Relaxed structures from a DFT study of CCHNHC adsorbed on Ni(111)

They can include metastable forms and reference structures, such as a clean host or a free molecule. Learned potentials proposed many of the starting structures, and made any amorphous part.

A slab (C3H2NNi64, net moment 37.5 μB), relaxed in rev-vdW-DF2 with the first 32 atoms held:
70
Lattice="9.8909 0 0 -4.9455 8.5658 0 0 0 22.5" pbc="T T F"
Ni 0 0 6
Ni 2.473 0 6
Ni 4.946 0 6
Ni 7.418 0 6
Ni -1.236 2.141 6
Ni 1.236 2.141 6
Ni 3.709 2.141 6
Ni 6.182 2.141 6
Ni -2.473 4.283 6
Ni 0 4.283 6
Ni 2.473 4.283 6
Ni 4.946 4.283 6
Ni -3.709 6.424 6
Ni -1.236 6.424 6
Ni 1.236 6.424 6
Ni 3.709 6.424 6
Ni 0 1.428 8.019
Ni 2.473 1.428 8.019
Ni 4.946 1.428 8.019
Ni 7.418 1.428 8.019
Ni -1.236 3.569 8.019
Ni 1.236 3.569 8.019
Ni 3.709 3.569 8.019
Ni 6.182 3.569 8.019
Ni -2.473 5.71 8.019
Ni 0 5.71 8.019
Ni 2.473 5.71 8.019
Ni 4.946 5.71 8.019
Ni -3.709 7.852 8.019
Ni -1.236 7.852 8.019
Ni 1.236 7.852 8.019
Ni 3.709 7.852 8.019
Ni 3.715 0.71 10.034
Ni 8.661 0.692 9.992
Ni 0.021 2.863 10.002
Ni 2.478 2.855 10.024
Ni 4.949 2.856 10.022
Ni 7.407 2.864 10.001
Ni 3.714 5.001 10.03
Ni -2.468 7.135 10.035
Ni 0.007 7.135 10.036
Ni 2.478 7.14 10.048
Ni 4.952 7.139 10.047
Ni 1.225 0.705 10.052
Ni 6.205 0.707 10.053
Ni -1.231 4.988 10.057
Ni 1.232 4.995 10.056
Ni 6.197 4.995 10.055
Ni -1.229 2.16 11.921
Ni 2.481 0.002 12.037
Ni 4.956 0.003 12.038
Ni 1.291 2.147 12.013
Ni 3.717 2.142 12.028
Ni 6.142 2.151 12.011
Ni 2.481 4.282 12.031
Ni 4.95 4.284 12.029
Ni -3.702 6.429 12.039
Ni 1.245 6.429 12.043
Ni 3.717 6.392 12.034
Ni -1.229 6.463 12.041
Ni -2.473 4.306 12.157
Ni 0.016 4.306 12.158
Ni -4.937 8.556 12.154
Ni 2.48 8.558 12.155
C 8.664 0.865 13.256
C -1.227 3.459 13.298
N 8.663 1.456 14.505
C -1.223 2.83 14.54
H 8.661 0.899 15.361
H -1.213 3.32 15.516

A slab (C3H2NNi64, net moment 37.8 μB), relaxed in rev-vdW-DF2 with the first 32 atoms held:
70
Lattice="9.8909 0 0 -4.9455 8.5658 0 0 0 22.5" pbc="T T F"
Ni 0 0 6
Ni 2.473 0 6
Ni 4.946 0 6
Ni 7.418 0 6
Ni -1.236 2.141 6
Ni 1.236 2.141 6
Ni 3.709 2.141 6
Ni 6.182 2.141 6
Ni -2.473 4.283 6
Ni 0 4.283 6
Ni 2.473 4.283 6
Ni 4.946 4.283 6
Ni -3.709 6.424 6
Ni -1.236 6.424 6
Ni 1.236 6.424 6
Ni 3.709 6.424 6
Ni 0 1.428 8.019
Ni 2.473 1.428 8.019
Ni 4.946 1.428 8.019
Ni 7.418 1.428 8.019
Ni -1.236 3.569 8.019
Ni 1.236 3.569 8.019
Ni 3.709 3.569 8.019
Ni 6.182 3.569 8.019
Ni -2.473 5.71 8.019
Ni 0 5.71 8.019
Ni 2.473 5.71 8.019
Ni 4.946 5.71 8.019
Ni -3.709 7.852 8.019
Ni -1.236 7.852 8.019
Ni 1.236 7.852 8.019
Ni 3.709 7.852 8.019
Ni 1.239 0.707 10.029
Ni 3.716 0.711 10.037
Ni 6.177 0.717 10.01
Ni 8.656 0.706 10.028
Ni 0.002 2.849 10.028
Ni 7.414 2.844 10.046
Ni 2.483 2.853 10.029
Ni 4.956 2.855 10.045
Ni -1.227 4.996 10.032
Ni 1.247 4.988 10.02
Ni 3.718 5.002 10.05
Ni 6.188 4.993 10.033
Ni -2.465 7.135 10.032
Ni 2.481 7.126 10.002
Ni 0.018 7.146 10.06
Ni 4.938 7.128 10.052
Ni 0.037 0.005 12.025
Ni 7.43 0.001 12.036
Ni 1.242 2.136 12.027
Ni -1.204 2.153 12.024
Ni 3.693 2.154 12.031
Ni 2.484 4.247 12.028
Ni -2.455 4.289 12.033
Ni 0.007 4.274 12.025
Ni 4.964 4.285 12.041
Ni -3.689 6.418 12.037
Ni -1.232 6.415 12.032
Ni -2.473 8.56 12.029
Ni 4.907 0.017 12.102
Ni 6.186 2.188 12.143
Ni 1.252 6.364 12.06
Ni 3.755 6.394 12.176
C 6.22 0.776 13.301
C 2.5 7.145 13.261
C 6.264 0.126 14.526
N 2.045 7.518 14.509
H 2.064 6.877 15.305
H 5.78 0.433 15.455

A slab (C3H2NNi64, net moment 37.9 μB), relaxed in rev-vdW-DF2 with the first 32 atoms held:
70
Lattice="9.8909 0 0 -4.9455 8.5658 0 0 0 22.5" pbc="T T F"
Ni 0 0 6
Ni 2.473 0 6
Ni 4.946 0 6
Ni 7.418 0 6
Ni -1.236 2.141 6
Ni 1.236 2.141 6
Ni 3.709 2.141 6
Ni 6.182 2.141 6
Ni -2.473 4.283 6
Ni 0 4.283 6
Ni 2.473 4.283 6
Ni 4.946 4.283 6
Ni -3.709 6.424 6
Ni -1.236 6.424 6
Ni 1.236 6.424 6
Ni 3.709 6.424 6
Ni 0 1.428 8.019
Ni 2.473 1.428 8.019
Ni 4.946 1.428 8.019
Ni 7.418 1.428 8.019
Ni -1.236 3.569 8.019
Ni 1.236 3.569 8.019
Ni 3.709 3.569 8.019
Ni 6.182 3.569 8.019
Ni -2.473 5.71 8.019
Ni 0 5.71 8.019
Ni 2.473 5.71 8.019
Ni 4.946 5.71 8.019
Ni -3.709 7.852 8.019
Ni -1.236 7.852 8.019
Ni 1.236 7.852 8.019
Ni 3.709 7.852 8.019
Ni 1.252 0.716 10.02
Ni 3.714 0.71 10.028
Ni 6.188 0.714 10.028
Ni 8.658 0.715 10.024
Ni -0.001 2.845 10.042
Ni 2.469 2.846 10.046
Ni 4.952 2.857 10.027
Ni 7.429 2.851 10.048
Ni -1.234 4.989 10.033
Ni 1.241 4.989 10.034
Ni 3.716 4.993 10.029
Ni -2.471 7.126 10.03
Ni 0.004 7.134 10.032
Ni 2.486 7.139 10.032
Ni 4.956 7.13 10.026
Ni 6.189 5.005 10.053
Ni 0.015 -0.001 12.043
Ni 3.718 2.131 12.02
Ni 6.175 2.139 12.029
Ni 0.008 4.306 12.037
Ni 2.49 4.285 12.031
Ni 4.948 4.274 12.033
Ni 7.418 4.275 12.036
Ni -1.195 6.398 12.033
Ni 1.252 6.421 12.03
Ni 3.701 6.405 12.022
Ni 0.017 8.56 12.028
Ni 2.459 8.554 12.02
Ni 1.253 2.188 12.11
Ni 8.623 2.163 12.141
Ni -2.412 8.523 12.066
Ni 6.2 6.379 12.18
C -0.068 1.428 13.308
C -3.707 7.839 13.272
C 0.469 1.061 14.535
N -3.811 8.42 14.519
H -3.272 8.084 15.32
H 0.431 1.629 15.467

A slab (C3H2NNi64, net moment 37 μB), relaxed in rev-vdW-DF2 with the first 32 atoms held:
70
Lattice="9.8909 0 0 -4.9455 8.5658 0 0 0 22.5" pbc="T T F"
Ni 0 0 6
Ni 2.473 0 6
Ni 4.946 0 6
Ni 7.418 0 6
Ni -1.236 2.141 6
Ni 1.236 2.141 6
Ni 3.709 2.141 6
Ni 6.182 2.141 6
Ni -2.473 4.283 6
Ni 0 4.283 6
Ni 2.473 4.283 6
Ni 4.946 4.283 6
Ni -3.709 6.424 6
Ni -1.236 6.424 6
Ni 1.236 6.424 6
Ni 3.709 6.424 6
Ni 0 1.428 8.019
Ni 2.473 1.428 8.019
Ni 4.946 1.428 8.019
Ni 7.418 1.428 8.019
Ni -1.236 3.569 8.019
Ni 1.236 3.569 8.019
Ni 3.709 3.569 8.019
Ni 6.182 3.569 8.019
Ni -2.473 5.71 8.019
Ni 0 5.71 8.019
Ni 2.473 5.71 8.019
Ni 4.946 5.71 8.019
Ni -3.709 7.852 8.019
Ni -1.236 7.852 8.019
Ni 1.236 7.852 8.019
Ni 3.709 7.852 8.019
Ni 1.242 0.709 10.027
Ni 3.709 0.716 10.046
Ni 6.164 0.718 10.008
Ni 8.673 0.719 9.993
Ni 0.024 2.847 10.024
Ni 7.42 2.844 10.029
Ni -1.229 4.983 10.025
Ni 1.256 4.972 10.014
Ni 6.18 4.992 10.039
Ni -2.478 7.132 10.032
Ni 0.001 7.125 10.025
Ni 2.474 7.134 10.009
Ni 2.511 2.842 10.07
Ni 4.943 2.862 10.054
Ni 3.707 5.021 10.077
Ni 4.921 7.128 10.073
Ni 0.018 0.026 12.024
Ni 7.451 0.078 11.954
Ni 1.276 2.132 12.038
Ni -1.2 2.166 12.008
Ni 2.491 4.236 12.045
Ni 0.009 4.263 12.024
Ni 7.419 4.28 12.03
Ni -1.286 6.363 12.017
Ni 1.211 6.361 12.026
Ni 6.139 6.421 12.049
Ni -2.513 8.538 12.026
Ni 6.23 2.188 12.085
Ni 4.927 4.339 12.052
Ni -0.069 8.437 12.054
Ni 3.795 2.096 12.246
Ni 3.618 6.491 12.332
C 2.186 7.398 13.241
C 5.209 1.257 13.275
C 5.305 0.15 14.148
N 1.519 7.898 14.337
H -0.415 8.542 14.903
H 1.663 7.474 15.257
